Relaxed crystal structures

CsLiMgBr4 (P63), relaxed in r2SCAN:
{"group": "P6_3", "cell": {"a": 12.353, "c": 11.966}, "sites": [["Cs", "2a", 0, 0, 0.0799], ["Cs", "2b", "1/3", "2/3", 0], ["Cs", "2b", "1/3", "2/3", 0.4902], ["Mg", "6c", 0.0179, 0.3453, 0.7235], ["Li", "6c", 0.0175, 0.3227, 0.3336], ["Br", "6c", 0.1033, 0.5687, 0.7777], ["Br", "6c", 0.0905, 0.2242, 0.8365], ["Br", "6c", 0.1005, 0.3454, 0.5325], ["Br", "6c", 0.2156, 0.7773, 0.226]]}

CsLiMgCl4 (P63), relaxed in r2SCAN:
{"group": "P6_3", "cell": {"a": 11.642, "c": 11.636}, "sites": [["Cs", "2a", 0, 0, 0.07], ["Cs", "2b", "1/3", "2/3", 0.0245], ["Cs", "2b", "1/3", "2/3", 0.5203], ["Mg", "6c", 0.0108, 0.3425, 0.7379], ["Li", "6c", 0.0114, 0.3273, 0.3448], ["Cl", "6c", 0.107, 0.5641, 0.7943], ["Cl", "6c", 0.0964, 0.222, 0.8269], ["Cl", "6c", 0.0634, 0.3452, 0.5434], ["Cl", "6c", 0.2196, 0.776, 0.259]]}

Cs3Ba2Mg3I13 (P63/m), relaxed in r2SCAN:
{"group": "P6_3/m", "cell": {"a": 15.186, "c": 10.213}, "sites": [["Cs", "6h", 0.0382, 0.217, 0.25], ["Ba", "4f", "1/3", "2/3", 0.0051], ["Mg", "6h", 0.0406, 0.6106, 0.25], ["I", "2b", 0, 0, 0], ["I", "6h", 0.1534, 0.5149, 0.25], ["I", "6h", 0.5167, 0.3513, 0.25], ["I", "12i", 0.1012, 0.7188, 0.0239]]}

Cs9MgI11 (P63), relaxed in r2SCAN:
{"group": "P6_3", "cell": {"a": 19.192, "c": 7.727}, "sites": [["I", "2a", 0, 0, 0.01], ["Mg", "2b", "2/3", "1/3", 0.3785], ["I", "2b", "2/3", "1/3", 0.7302], ["Cs", "6c", 0.4542, 0.2731, 0.7739], ["Cs", "6c", 0.4637, 0.0784, 0.256], ["Cs", "6c", 0.1723, 0.1661, 0.2601], ["I", "6c", 0.5168, 0.3014, 0.272], ["I", "6c", 0.4696, 0.0788, 0.7568], ["I", "6c", 0.2304, -0.007, 0.2596]]}

Cs3Ba2Be3F13 (P63/m), relaxed in r2SCAN:
{"group": "P6_3/m", "cell": {"a": 10.176, "c": 8.073}, "sites": [["Cs", "6h", 0.035, 0.2317, 0.25], ["Ba", "4f", "1/3", "2/3", 0.5014], ["Be", "6h", 0.4374, 0.3984, 0.25], ["F", "2b", 0, 0, 0], ["F", "6h", 0.1345, 0.611, 0.25], ["F", "6h", 0.5267, 0.1413, 0.25], ["F", "12i", 0.0792, 0.3834, 0.5899]]}

CsKTe (P63), relaxed in SCAN:
{"group": "P6_3", "cell": {"a": 15.508, "c": 9.173}, "sites": [["Cs", "2a", 0, 0, 0.02], ["K", "2b", "1/3", "2/3", 0.8599], ["Te", "2b", "1/3", "2/3", 0.2383], ["Cs", "6c", 0.2964, 0.894, 0.0089], ["Cs", "6c", 0.2761, 0.8254, 0.5117], ["K", "6c", 0.1931, 0.236, 0.8366], ["K", "6c", 0.4739, 0.0939, 0.6707], ["Te", "6c", 0.1897, 0.2348, 0.2338], ["Te", "6c", 0.478, 0.0932, 0.284]]}
